Relaxed structures: Mo0.5W0.5S2 on PtSSe

In the stack, the two sheets are strained by up to about 3% to share a cell.

The stack (Mo8Pt13S45Se13W8), relaxed in r2SCAN+rVV10:
87
Lattice="12.8521 0 0 -6.4255 11.13 0 0 0 23.1543" pbc="T T F"
S 7.414 0.285 6.978
S 3.956 1.14 6.978
S 0.495 1.997 6.979
S 9.886 2.855 6.978
S 6.426 3.709 6.979
S 2.966 4.566 6.979
S -0.493 5.424 6.978
S 8.898 6.279 6.979
S 5.436 7.134 6.979
S 1.976 7.991 6.977
S -1.482 8.846 6.977
S -4.943 9.702 6.979
S 4.448 10.559 6.978
Pt -0.001 -0.001 8.221
Pt 9.39 0.857 8.221
Pt 5.932 1.712 8.223
Pt 2.473 2.568 8.221
Pt -0.988 3.426 8.22
Pt 8.402 4.282 8.223
Pt 4.943 5.136 8.224
Pt 1.484 5.994 8.222
Pt -1.976 6.849 8.222
Pt 7.414 7.704 8.223
Pt 3.953 8.562 8.222
Pt 0.493 9.417 8.221
Pt -2.965 10.271 8.221
Se 1.978 0.565 9.595
Se 11.367 1.43 9.594
Se 7.908 2.286 9.602
Se 4.453 3.136 9.602
Se 0.994 3.996 9.596
Se -2.47 4.856 9.601
Se 6.919 5.707 9.604
Se 3.46 6.563 9.603
Se 0.002 7.421 9.604
Se -3.461 8.273 9.602
Se 5.926 9.13 9.599
Se 2.467 9.99 9.601
Se -0.988 10.841 9.603
S 5.127 1.099 13.044
S 3.516 3.882 13.047
S 6.738 3.882 13.044
S 9.943 3.874 13.049
S -1.295 6.663 13.048
S 1.913 6.659 13.044
S 5.136 6.665 13.047
S 8.342 6.659 13.043
S 0.308 9.444 13.042
S 3.53 9.445 13.049
S -2.899 9.451 13.048
S 1.92 1.105 13.059
S 8.348 1.096 13.05
S 11.555 1.092 13.057
S 0.307 3.881 13.055
S 6.739 9.446 13.052
Mo 0.306 0.167 14.601
W 3.53 0.175 14.596
Mo 6.731 0.166 14.593
W 9.956 0.171 14.597
Mo -1.304 2.948 14.599
W 1.921 2.959 14.598
Mo 5.123 2.95 14.593
W 8.347 2.955 14.594
Mo -2.908 5.731 14.594
W 0.315 5.739 14.594
Mo 3.518 5.733 14.594
W 6.743 5.738 14.593
Mo -4.513 8.514 14.594
W -1.29 8.522 14.592
Mo 1.911 8.514 14.592
W 5.138 8.521 14.595
S 1.921 1.101 16.143
S 5.127 1.095 16.141
S 8.346 1.1 16.141
S 11.552 1.095 16.145
S 0.313 3.883 16.141
S 3.52 3.879 16.142
S 6.739 3.882 16.138
S 9.945 3.878 16.142
S -1.293 6.666 16.14
S 1.914 6.66 16.14
S 5.134 6.665 16.14
S 8.34 6.66 16.14
S -2.899 9.447 16.139
S 0.307 9.443 16.14
S 3.526 9.446 16.139
S 6.734 9.442 16.143
